Relaxed structures from a DFT study of SiHCl2 adsorbed on Ru/Si-terminated CsCl-type RuSi(110)

They can include metastable forms and reference structures, such as a clean host or a free molecule. Learned potentials proposed many of the starting structures, and made any amorphous part.

A slab (Cl2HRu32Si33), relaxed in rev-vdW-DF2 with the first 32 atoms held:
68
Lattice="10.1525 0 0 -3.3842 9.5719 0 0 0 22.5" pbc="T T F"
Ru 0.846 1.196 6
Si 3.384 1.196 6
Ru 5.922 1.196 6
Si 8.46 1.196 6
Si 0 3.59 6
Ru 2.538 3.59 6
Si 5.076 3.59 6
Ru 7.614 3.59 6
Ru -0.846 5.982 6
Si 1.692 5.982 6
Ru 4.23 5.982 6
Si 6.768 5.982 6
Si -1.692 8.375 6
Ru 0.846 8.375 6
Si 3.384 8.375 6
Ru 5.922 8.375 6
Si 0 0 8.072
Ru 2.538 0 8.072
Si 5.076 0 8.072
Ru 7.614 0 8.072
Ru -0.846 2.393 8.072
Si 1.692 2.393 8.072
Ru 4.23 2.393 8.072
Si 6.768 2.393 8.072
Si -1.692 4.786 8.072
Ru 0.846 4.786 8.072
Si 3.384 4.786 8.072
Ru 5.922 4.786 8.072
Ru -2.538 7.179 8.072
Si 0 7.179 8.072
Ru 2.538 7.179 8.072
Si 5.076 7.179 8.072
Ru 0.846 1.196 10.084
Ru 5.908 1.204 10.111
Ru 2.55 3.579 10.111
Ru 7.573 3.619 10.132
Ru -0.853 5.981 10.087
Ru 4.272 5.954 10.132
Ru 0.845 8.375 10.083
Ru 5.924 8.369 10.087
Si 3.364 1.168 10.151
Si 8.472 1.187 10.181
Si 0 3.588 10.179
Si 5.07 3.581 10.208
Si 1.679 5.99 10.181
Si 6.787 6.009 10.181
Si -1.69 8.379 10.177
Si 3.383 8.375 10.179
Ru 2.552 0.019 12.116
Ru -0.819 2.397 12.121
Ru 0.812 4.788 12.124
Ru -2.523 7.201 12.126
Ru 2.533 7.206 12.121
Ru 4.243 9.541 12.124
Si 6.832 2.325 12.193
Ru 4.253 2.426 12.211
Si 3.299 4.824 12.193
Si 0.004 0.017 12.269
Si 5.091 0.034 12.323
Si 1.718 2.418 12.323
Ru 5.924 4.789 12.293
Si 8.45 4.783 12.278
Si 0.014 7.188 12.269
Si 5.076 7.168 12.278
H 5.982 4.869 14
Si 4.973 3.443 14.222
Cl 6.298 2.495 15.528
Cl 3.638 4.378 15.529

A slab (Cl2HRu32Si33), relaxed in rev-vdW-DF2 with the first 32 atoms held:
68
Lattice="10.1525 0 0 -3.3842 9.5719 0 0 0 22.5" pbc="T T F"
Ru 0.846 1.196 6
Si 3.384 1.196 6
Ru 5.922 1.196 6
Si 8.46 1.196 6
Si 0 3.59 6
Ru 2.538 3.59 6
Si 5.076 3.59 6
Ru 7.614 3.59 6
Ru -0.846 5.982 6
Si 1.692 5.982 6
Ru 4.23 5.982 6
Si 6.768 5.982 6
Si -1.692 8.375 6
Ru 0.846 8.375 6
Si 3.384 8.375 6
Ru 5.922 8.375 6
Si 0 0 8.072
Ru 2.538 0 8.072
Si 5.076 0 8.072
Ru 7.614 0 8.072
Ru -0.846 2.393 8.072
Si 1.692 2.393 8.072
Ru 4.23 2.393 8.072
Si 6.768 2.393 8.072
Si -1.692 4.786 8.072
Ru 0.846 4.786 8.072
Si 3.384 4.786 8.072
Ru 5.922 4.786 8.072
Ru -2.538 7.179 8.072
Si 0 7.179 8.072
Ru 2.538 7.179 8.072
Si 5.076 7.179 8.072
Ru 0.871 1.176 10.116
Ru 5.915 1.195 10.086
Ru 2.538 3.583 10.086
Ru 7.617 3.586 10.089
Ru -0.869 5.997 10.112
Ru 4.226 5.984 10.089
Ru 0.819 8.392 10.116
Ru 5.946 8.356 10.114
Si 3.393 1.209 10.201
Si 8.458 1.202 10.183
Si -0.001 3.589 10.181
Si 5.079 3.593 10.171
Si 1.698 5.982 10.184
Si 6.753 5.959 10.165
Si -1.679 8.393 10.209
Si 3.384 8.375 10.181
Ru 7.595 0.005 12.12
Ru -0.84 2.403 12.128
Ru 4.251 2.425 12.125
Ru 0.857 4.769 12.121
Ru 5.928 4.794 12.117
Ru 2.546 7.19 12.129
Ru 2.543 0.011 12.216
Si 5.085 0.014 12.248
Si 10.095 0.002 12.22
Si 1.701 2.406 12.248
Si 0.022 7.127 12.222
Ru -2.52 7.198 12.227
Si 6.788 2.401 12.276
Si -1.68 4.8 12.28
Si 3.385 4.808 12.273
Si 5.088 7.198 12.281
Si -2.282 7.536 14.555
Cl -1.012 9.345 14.766
H 6.741 7.942 15.444
Cl -1.233 6.152 15.715

A slab (Cl2HRu32Si33), relaxed in rev-vdW-DF2 with the first 32 atoms held:
68
Lattice="10.1525 0 0 -3.3842 9.5719 0 0 0 22.5" pbc="T T F"
Ru 0.846 1.196 6
Si 3.384 1.196 6
Ru 5.922 1.196 6
Si 8.46 1.196 6
Si 0 3.59 6
Ru 2.538 3.59 6
Si 5.076 3.59 6
Ru 7.614 3.59 6
Ru -0.846 5.982 6
Si 1.692 5.982 6
Ru 4.23 5.982 6
Si 6.768 5.982 6
Si -1.692 8.375 6
Ru 0.846 8.375 6
Si 3.384 8.375 6
Ru 5.922 8.375 6
Si 0 0 8.072
Ru 2.538 0 8.072
Si 5.076 0 8.072
Ru 7.614 0 8.072
Ru -0.846 2.393 8.072
Si 1.692 2.393 8.072
Ru 4.23 2.393 8.072
Si 6.768 2.393 8.072
Si -1.692 4.786 8.072
Ru 0.846 4.786 8.072
Si 3.384 4.786 8.072
Ru 5.922 4.786 8.072
Ru -2.538 7.179 8.072
Si 0 7.179 8.072
Ru 2.538 7.179 8.072
Si 5.076 7.179 8.072
Ru 0.85 1.195 10.089
Ru 5.945 1.182 10.113
Ru 2.538 3.596 10.086
Ru 7.612 3.592 10.089
Ru -0.839 5.984 10.086
Ru 4.205 6.003 10.116
Ru 0.874 8.358 10.117
Ru 5.899 8.395 10.114
Si 3.378 1.197 10.184
Si 8.476 1.22 10.165
Si -0.002 3.586 10.172
Si 5.077 3.59 10.181
Si 1.683 5.97 10.201
Si 6.771 5.977 10.184
Si -1.691 8.376 10.181
Si 3.372 8.358 10.21
Ru 4.22 2.41 12.122
Ru 9.301 2.385 12.117
Ru 0.824 4.755 12.125
Ru 5.917 4.775 12.129
Ru -2.518 7.174 12.121
Ru -0.854 9.561 12.129
Si 5.055 0.051 12.223
Si 3.375 4.773 12.248
Si -0.007 7.167 12.248
Ru 2.533 7.168 12.216
Si 5.135 7.177 12.219
Ru 4.213 9.554 12.229
Si 1.691 2.372 12.274
Si 6.757 2.379 12.281
Si 8.44 4.777 12.276
Si 6.756 9.553 12.281
Si 3.978 9.213 14.556
Cl 2.708 7.402 14.764
H 5.104 8.804 15.448
Cl 6.313 1.026 15.715

A slab (Cl2HRu32Si33), relaxed in rev-vdW-DF2 with the first 32 atoms held:
68
Lattice="10.1525 0 0 -3.3842 9.5719 0 0 0 22.5" pbc="T T F"
Ru 0.846 1.196 6
Si 3.384 1.196 6
Ru 5.922 1.196 6
Si 8.46 1.196 6
Si 0 3.59 6
Ru 2.538 3.59 6
Si 5.076 3.59 6
Ru 7.614 3.59 6
Ru -0.846 5.982 6
Si 1.692 5.982 6
Ru 4.23 5.982 6
Si 6.768 5.982 6
Si -1.692 8.375 6
Ru 0.846 8.375 6
Si 3.384 8.375 6
Ru 5.922 8.375 6
Si 0 0 8.072
Ru 2.538 0 8.072
Si 5.076 0 8.072
Ru 7.614 0 8.072
Ru -0.846 2.393 8.072
Si 1.692 2.393 8.072
Ru 4.23 2.393 8.072
Si 6.768 2.393 8.072
Si -1.692 4.786 8.072
Ru 0.846 4.786 8.072
Si 3.384 4.786 8.072
Ru 5.922 4.786 8.072
Ru -2.538 7.179 8.072
Si 0 7.179 8.072
Ru 2.538 7.179 8.072
Si 5.076 7.179 8.072
Ru 0.825 1.213 10.113
Ru 5.95 1.18 10.116
Ru 2.542 3.588 10.089
Ru 7.64 3.574 10.114
Ru -0.849 5.986 10.089
Ru 4.229 5.989 10.086
Ru 0.852 8.377 10.087
Ru 5.897 8.396 10.117
Si 3.384 1.197 10.181
Si 8.448 1.179 10.21
Si 0.016 3.612 10.165
Si 5.07 3.591 10.184
Si 1.69 5.979 10.172
Si 6.769 5.983 10.181
Si -1.69 8.37 10.184
Si 3.375 8.362 10.202
Ru 4.221 2.385 12.129
Ru 0.839 4.778 12.117
Ru 5.912 4.803 12.121
Ru 2.517 7.147 12.125
Ru 7.606 7.168 12.129
Ru -0.826 9.567 12.122
Si 6.747 2.447 12.219
Ru 9.295 2.37 12.228
Si 5.067 7.168 12.248
Si -3.329 9.568 12.222
Si 1.683 9.559 12.248
Ru 4.221 9.564 12.217
Si 1.683 2.378 12.28
Si 3.383 4.764 12.276
Si 8.446 4.769 12.281
Si -0.02 7.171 12.274
Si 9.052 2.037 14.555
Cl 7.775 0.231 14.765
H 8.288 2.961 15.446
Cl 0.556 1.521 15.717
